Relaxed structures from a DFT study of Si2H6 adsorbed on hydroxylated hexagonal La2O3(0001), with 10.0 OH per nm²

They can include metastable forms and reference structures, such as a clean host or a free molecule. Learned potentials proposed many of the starting structures, and made any amorphous part.

A slab (H18La36O60Si2), relaxed in r2SCAN+rVV10 with the first 45 atoms held:
116
Lattice="11.7859 0 0 -5.893 10.2069 0 0 0 33" pbc="T T F"
O 1.963 1.134 5
O 5.891 1.134 5
O 9.82 1.134 5
O -0.001 4.536 5
O 3.927 4.536 5
O 7.856 4.536 5
O -1.966 7.938 5
O 1.963 7.938 5
O 5.891 7.938 5
La -0.001 2.267 5.603
La 3.928 2.267 5.603
La 7.856 2.267 5.603
La -1.965 5.67 5.603
La 1.963 5.67 5.603
La 5.892 5.67 5.603
La -3.93 9.072 5.603
La -0.001 9.072 5.603
La 3.928 9.072 5.603
O 3.926 0 7.106
O 7.855 0 7.106
O 11.784 0 7.106
O 1.962 3.402 7.106
O 5.891 3.402 7.106
O 9.82 3.402 7.106
O -0.002 6.805 7.106
O 3.926 6.805 7.106
O 7.855 6.805 7.106
La 1.96 1.131 8.585
La 5.888 1.131 8.585
La 9.817 1.131 8.585
La -0.005 4.533 8.585
La 3.924 4.533 8.585
La 7.853 4.533 8.585
La -1.969 7.936 8.585
La 1.96 7.936 8.585
La 5.888 7.936 8.585
O -0.004 2.265 9.241
O 3.924 2.265 9.241
O 7.853 2.265 9.241
O -1.968 5.668 9.241
O 1.96 5.668 9.241
O 5.889 5.668 9.241
O -3.933 9.07 9.241
O -0.004 9.07 9.241
O 3.924 9.07 9.241
O 5.881 1.05 11.01
O 1.891 1.154 11.039
O 9.891 1.184 11.046
O 5.884 7.936 10.963
O 3.974 4.566 11.112
O 7.779 4.574 11.082
O -1.917 7.879 11.125
O 1.941 7.907 11.13
O 0 4.559 11.249
La 3.906 2.208 11.68
La 7.851 2.222 11.688
La -2.063 5.628 11.75
La 2.043 5.646 11.744
La 5.887 5.784 11.739
La -3.965 9.071 11.749
La -0.001 9.076 11.658
La 3.986 9.116 11.746
La 0.005 2.25 11.797
O 5.841 2.772 13.219
O 2.484 3.154 13.333
O 9.179 3.267 13.346
O -4.048 7.142 13.315
O 4.045 7.285 13.31
O 6.019 9.868 13.255
O 3.626 0.124 13.411
O 8.149 0.255 13.395
H 5.886 3.647 13.683
O 0.05 8.677 13.989
O 1.738 5.79 14.124
O -1.657 5.856 14.117
O 5.855 5.191 14.241
O -0.09 2.362 14.331
La 1.928 1.267 14.707
La 5.902 0.777 14.78
La 9.64 1.422 14.848
La 8.07 4.735 14.823
La 5.876 7.825 14.75
La 3.689 4.56 14.855
La -1.992 8.017 14.899
La 2.102 7.975 14.883
La 0.005 4.629 15.168
O 4.143 2.236 15.721
O 7.409 2.503 15.725
O 4.302 9.429 15.814
O -4.114 9.373 15.899
O 3.895 6.583 16.213
O -3.82 6.681 16.336
O 0.084 6.886 16.265
O -1.912 3.636 16.388
O 1.867 3.615 16.418
O 1.692 9.901 16.405
H 3.668 9.437 16.547
H 7.532 2.261 16.649
H -4.041 8.743 16.626
O -1.134 9.652 16.552
H 3.996 2.224 16.671
H 0.045 1.385 16.855
H 0.974 9.748 17.036
H -1.875 10.06 17.01
H -0.03 7.36 17.093
H 3.903 6.759 17.157
H 9.695 3.602 17.331
H 8.005 6.524 17.283
H 1.986 3.608 17.371
H 6.025 7.968 18.016
Si 0.503 0.957 18.197
H 1.991 0.967 18.243
H 4.046 9.1 18.823
Si 5.532 9.095 18.85
H 0.034 1.991 19.165
H 5.956 8.828 20.253

A slab (H18La36O60Si2), relaxed in r2SCAN+rVV10 with the first 45 atoms held:
116
Lattice="11.7859 0 0 -5.893 10.2069 0 0 0 33" pbc="T T F"
O 1.963 1.134 5
O 5.891 1.134 5
O 9.82 1.134 5
O -0.001 4.536 5
O 3.927 4.536 5
O 7.856 4.536 5
O -1.966 7.938 5
O 1.963 7.938 5
O 5.891 7.938 5
La -0.001 2.267 5.603
La 3.928 2.267 5.603
La 7.856 2.267 5.603
La -1.965 5.67 5.603
La 1.963 5.67 5.603
La 5.892 5.67 5.603
La -3.93 9.072 5.603
La -0.001 9.072 5.603
La 3.928 9.072 5.603
O 3.926 0 7.106
O 7.855 0 7.106
O 11.784 0 7.106
O 1.962 3.402 7.106
O 5.891 3.402 7.106
O 9.82 3.402 7.106
O -0.002 6.805 7.106
O 3.926 6.805 7.106
O 7.855 6.805 7.106
La 1.96 1.131 8.585
La 5.888 1.131 8.585
La 9.817 1.131 8.585
La -0.005 4.533 8.585
La 3.924 4.533 8.585
La 7.853 4.533 8.585
La -1.969 7.936 8.585
La 1.96 7.936 8.585
La 5.888 7.936 8.585
O -0.004 2.265 9.241
O 3.924 2.265 9.241
O 7.853 2.265 9.241
O -1.968 5.668 9.241
O 1.96 5.668 9.241
O 5.889 5.668 9.241
O -3.933 9.07 9.241
O -0.004 9.07 9.241
O 3.924 9.07 9.241
O 5.9 1.042 11.012
O 9.883 1.155 11.045
O 5.905 7.953 10.971
O 1.88 1.168 11.062
O 4.008 4.553 11.061
O 7.801 4.564 11.099
O -1.967 7.909 11.131
O 1.899 7.876 11.133
O -0.009 4.583 11.242
La 3.931 2.21 11.704
La 7.864 2.218 11.671
La -0.016 2.287 11.749
La 5.883 5.784 11.742
La -0.016 9.069 11.661
La 3.945 9.062 11.748
La -2.066 5.642 11.77
La 2.085 5.622 11.751
La -3.974 9.099 11.752
O 5.946 2.745 13.233
O 4.042 7.092 13.235
O 9.285 3.19 13.309
O -4.088 7.26 13.306
O 8.173 0.074 13.426
O 3.615 0.248 13.418
O 2.674 3.276 13.377
O 5.617 9.811 13.412
H 5.899 3.625 13.688
O -0.063 8.659 13.991
O 1.657 5.837 14.106
O 0.119 2.399 14.199
O -1.769 5.801 14.156
O 5.925 5.163 14.26
La 9.895 1.3 14.642
La 5.9 7.767 14.741
La 5.914 0.765 14.805
La 1.993 7.978 14.836
La 2.115 1.43 14.871
La 8.092 4.538 14.907
La 3.719 4.703 14.885
La -2.085 7.982 14.962
La -0.013 4.619 15.149
O 7.626 2.25 15.716
O -4.178 9.343 15.701
O 4.343 2.427 15.768
O 3.903 6.795 16.169
O 7.884 6.57 16.262
O 0.007 6.879 16.252
O -1.813 3.525 16.355
O 1.896 3.641 16.358
O 1.494 9.704 16.502
O 4.081 9.744 16.477
O -1.32 9.756 16.497
H -0.122 1.1 16.576
H 7.777 1.928 16.612
H -4.094 9.195 16.65
H 4.229 2.346 16.721
H 3.138 9.706 16.803
H 3.938 7.084 17.085
H 0.734 9.496 17.062
H 7.814 6.633 17.218
H -0.006 7.167 17.169
H -1.839 10.171 17.192
H 9.852 3.265 17.272
H 1.961 3.476 17.304
Si 11.235 0.104 17.648
H 2.584 1.09 17.846
H 5.863 8.904 17.807
H 10.252 0.596 18.662
Si 1.414 1.054 18.822
H 1.28 2.522 19.126
H 2.053 0.471 20.047

A slab (H18La36O60Si2), relaxed in r2SCAN+rVV10 with the first 45 atoms held:
116
Lattice="11.7859 0 0 -5.893 10.2069 0 0 0 33" pbc="T T F"
O 1.963 1.134 5
O 5.891 1.134 5
O 9.82 1.134 5
O -0.001 4.536 5
O 3.927 4.536 5
O 7.856 4.536 5
O -1.966 7.938 5
O 1.963 7.938 5
O 5.891 7.938 5
La -0.001 2.267 5.603
La 3.928 2.267 5.603
La 7.856 2.267 5.603
La -1.965 5.67 5.603
La 1.963 5.67 5.603
La 5.892 5.67 5.603
La -3.93 9.072 5.603
La -0.001 9.072 5.603
La 3.928 9.072 5.603
O 3.926 0 7.106
O 7.855 0 7.106
O 11.784 0 7.106
O 1.962 3.402 7.106
O 5.891 3.402 7.106
O 9.82 3.402 7.106
O -0.002 6.805 7.106
O 3.926 6.805 7.106
O 7.855 6.805 7.106
La 1.96 1.131 8.585
La 5.888 1.131 8.585
La 9.817 1.131 8.585
La -0.005 4.533 8.585
La 3.924 4.533 8.585
La 7.853 4.533 8.585
La -1.969 7.936 8.585
La 1.96 7.936 8.585
La 5.888 7.936 8.585
O -0.004 2.265 9.241
O 3.924 2.265 9.241
O 7.853 2.265 9.241
O -1.968 5.668 9.241
O 1.96 5.668 9.241
O 5.889 5.668 9.241
O -3.933 9.07 9.241
O -0.004 9.07 9.241
O 3.924 9.07 9.241
O 5.887 1.042 11.03
O 1.892 1.17 11.042
O 9.881 1.166 11.044
O 5.89 7.929 10.957
O 3.98 4.575 11.079
O 7.791 4.576 11.082
O -1.924 7.893 11.126
O 1.928 7.901 11.134
O -0.003 4.56 11.264
La 3.906 2.229 11.666
La 7.867 2.23 11.676
La 5.885 5.777 11.732
La -0.004 9.062 11.658
La -0.01 2.237 11.806
La -2.059 5.636 11.759
La 2.051 5.639 11.751
La -3.983 9.091 11.75
La 3.991 9.096 11.751
O 5.87 2.836 13.159
O 5.935 9.867 13.182
O 2.541 3.23 13.338
O 9.239 3.256 13.316
O -4.038 7.208 13.315
O 4.041 7.204 13.287
O 3.673 0.238 13.426
O 8.099 0.245 13.447
H 5.882 3.693 13.662
O 0.007 8.694 14.033
O 1.705 5.84 14.135
O -1.696 5.86 14.137
O -0.017 2.359 14.334
O 5.885 5.201 14.252
La 5.874 0.831 14.632
La 5.893 7.816 14.735
La 2.026 1.386 14.778
La 9.714 1.415 14.838
La 8.078 4.669 14.848
La 3.7 4.662 14.861
La 2.072 7.982 14.905
La -2.038 8.004 14.953
La -0.011 4.634 15.166
O 4.262 2.357 15.716
O 7.484 2.366 15.666
O 4.166 9.368 15.673
O -4.17 9.418 15.838
O 3.88 6.605 16.26
O 7.911 6.654 16.281
O -0.001 6.873 16.272
O -1.898 3.637 16.357
O 1.854 3.558 16.365
O -1.158 9.744 16.531
H 7.386 2.196 16.625
H 3.992 9.239 16.631
H 4.332 2.331 16.675
H -4.128 9.084 16.739
O 1.353 9.566 16.806
H 0.338 9.618 16.893
H 9.63 3.373 17.244
H 7.91 6.571 17.239
H 3.826 6.917 17.169
H 0.037 7.196 17.176
H -1.646 10.194 17.224
H 2.035 3.526 17.308
H 9.221 1.122 17.644
H 7.024 1.322 18.012
H 3.241 9.129 18.03
Si 8.12 0.151 18.068
Si 1.894 10.189 20.389
H 0.618 9.439 20.601
H 7.589 1.316 21.026
H 2.946 9.456 21.15

A slab (H18La36O60Si2), relaxed in r2SCAN+rVV10 with the first 45 atoms held:
116
Lattice="11.7859 0 0 -5.893 10.2069 0 0 0 33" pbc="T T F"
O 1.963 1.134 5
O 5.891 1.134 5
O 9.82 1.134 5
O -0.001 4.536 5
O 3.927 4.536 5
O 7.856 4.536 5
O -1.966 7.938 5
O 1.963 7.938 5
O 5.891 7.938 5
La -0.001 2.267 5.603
La 3.928 2.267 5.603
La 7.856 2.267 5.603
La -1.965 5.67 5.603
La 1.963 5.67 5.603
La 5.892 5.67 5.603
La -3.93 9.072 5.603
La -0.001 9.072 5.603
La 3.928 9.072 5.603
O 3.926 0 7.106
O 7.855 0 7.106
O 11.784 0 7.106
O 1.962 3.402 7.106
O 5.891 3.402 7.106
O 9.82 3.402 7.106
O -0.002 6.805 7.106
O 3.926 6.805 7.106
O 7.855 6.805 7.106
La 1.96 1.131 8.585
La 5.888 1.131 8.585
La 9.817 1.131 8.585
La -0.005 4.533 8.585
La 3.924 4.533 8.585
La 7.853 4.533 8.585
La -1.969 7.936 8.585
La 1.96 7.936 8.585
La 5.888 7.936 8.585
O -0.004 2.265 9.241
O 3.924 2.265 9.241
O 7.853 2.265 9.241
O -1.968 5.668 9.241
O 1.96 5.668 9.241
O 5.889 5.668 9.241
O -3.933 9.07 9.241
O -0.004 9.07 9.241
O 3.924 9.07 9.241
O 5.886 1.046 11.011
O 1.89 1.158 11.044
O 9.89 1.181 11.041
O 5.885 7.94 10.963
O 3.98 4.566 11.105
O 7.779 4.573 11.088
O -1.925 7.881 11.121
O 1.937 7.901 11.137
O -0.002 4.56 11.245
La 3.912 2.208 11.68
La 7.855 2.22 11.687
La -2.063 5.63 11.748
La 2.045 5.635 11.741
La 5.887 5.79 11.743
La -0.008 9.07 11.658
La 3.985 9.115 11.749
La -0.001 2.251 11.795
La -3.97 9.075 11.756
O 5.859 2.762 13.22
O 2.501 3.175 13.327
O 9.194 3.253 13.337
O -4.064 7.154 13.316
O 4.049 7.296 13.323
O 6 9.871 13.267
O 3.631 0.136 13.41
O 8.169 0.234 13.41
H 5.879 3.64 13.678
O 0.041 8.672 13.987
O 1.733 5.789 14.12
O -1.671 5.858 14.112
O 5.842 5.183 14.233
O -0.082 2.37 14.325
La 1.939 1.294 14.709
La 5.914 0.768 14.779
La 9.665 1.415 14.848
La 8.063 4.718 14.811
La 5.882 7.836 14.77
La 3.689 4.567 14.868
La -2.004 8.014 14.922
La 2.096 7.966 14.858
La -0.005 4.635 15.163
O 4.17 2.239 15.723
O 7.436 2.48 15.734
O -4.072 9.386 15.87
O 4.353 9.465 15.942
O 3.885 6.596 16.205
O 7.937 6.649 16.304
O 0.079 6.881 16.263
O 1.858 3.553 16.389
O -1.908 3.675 16.377
O 1.707 9.868 16.398
H 3.582 9.459 16.535
O -1.109 9.651 16.562
H 4.027 2.248 16.674
H 7.553 2.229 16.656
H -4.085 8.925 16.713
H 0.995 9.715 17.034
H -1.839 10.086 17.009
H 0.208 1.27 17.117
H 3.874 6.793 17.145
H -0.016 7.35 17.098
H 1.884 3.482 17.346
H 9.624 3.603 17.299
H 7.966 6.558 17.26
H 9.716 1.28 17.942
H 6.218 8.061 17.983
Si 11.122 0.912 18.261
H 3.946 8.266 18.764
Si 5.307 8.859 18.846
H -0.247 1.774 19.406
H 5.778 8.685 20.249
